Relaxed surfaces of B5Zr2TbMgNa (P-3m1)

Miller indices refer to the conventional cell with roughly a = 3.2 Å, c = 33.1 Å. A slab's termination, or an adsorbate's site, needn't be the most stable one. Unless it was free, the lattice is the bulk crystal's, which may come from another functional.

A (0001) slab (40 B, 8 Mg, 8 Na, 8 Tb and 16 Zr atoms), relaxed in r2SCAN+rVV10 with the first 68 atoms held:
80
Lattice="3.1994 0 0 0 11.083 0 0 0 48.3536" pbc="T T F"
Tb 0 0 13.62
Tb 1.6 2.771 13.62
Tb 0 5.541 13.62
Tb 1.6 8.312 13.62
B 1.6 0.924 15.524
B 0 1.847 15.526
B 0 3.694 15.524
B 1.6 4.618 15.526
B 1.6 6.465 15.524
B 0 7.389 15.526
B 0 9.236 15.524
B 1.6 10.159 15.526
Zr 0 0 17.28
Zr 1.6 2.771 17.28
Zr 0 5.541 17.28
Zr 1.6 8.312 17.28
B 1.6 0.924 19.047
B 0 1.847 19.047
B 0 3.694 19.047
B 1.6 4.618 19.047
B 1.6 6.465 19.047
B 0 7.389 19.047
B 0 9.236 19.047
B 1.6 10.159 19.047
Zr 0 0 20.816
Zr 1.6 2.771 20.816
Zr 0 5.541 20.816
Zr 1.6 8.312 20.816
B 1.6 0.924 22.571
B 0 1.847 22.571
B 0 3.694 22.571
B 1.6 4.618 22.571
B 1.6 6.465 22.571
B 0 7.389 22.571
B 0 9.236 22.571
B 1.6 10.159 22.571
Zr 0 0 24.326
Zr 1.6 2.771 24.326
Zr 0 5.541 24.326
Zr 1.6 8.312 24.326
B 1.6 0.924 26.095
B 0 1.847 26.095
B 0 3.694 26.095
B 1.6 4.618 26.095
B 1.6 6.465 26.095
B 0 7.389 26.095
B 0 9.236 26.095
B 1.6 10.159 26.095
Zr 0 0 27.862
Zr 1.6 2.771 27.862
Zr 0 5.541 27.862
Zr 1.6 8.312 27.862
B 1.6 0.924 29.616
B 0 1.847 29.618
B 0 3.694 29.616
B 1.6 4.618 29.618
B 1.6 6.465 29.616
B 0 7.389 29.618
B 0 9.236 29.616
B 1.6 10.159 29.618
Tb 0 0 31.522
Tb 1.6 2.771 31.522
Tb 0 5.541 31.522
Tb 1.6 8.312 31.522
Mg 0 1.847 34.536
Mg 1.6 4.618 34.536
Mg 0 7.389 34.536
Mg 1.6 10.159 34.536
Na 1.6 2.852 7.708
Na 0 6.507 7.748
Na 1.6 10.133 7.698
Mg 1.6 0.92 10.579
Mg 0 3.726 10.605
Mg 0 9.188 10.585
Mg 1.6 6.454 10.681
Na 1.6 0.966 37.417
Na 1.6 8.254 37.429
Na 0 4.624 37.46
Na 0 10.122 40.202
Na 0 2.62 40.331
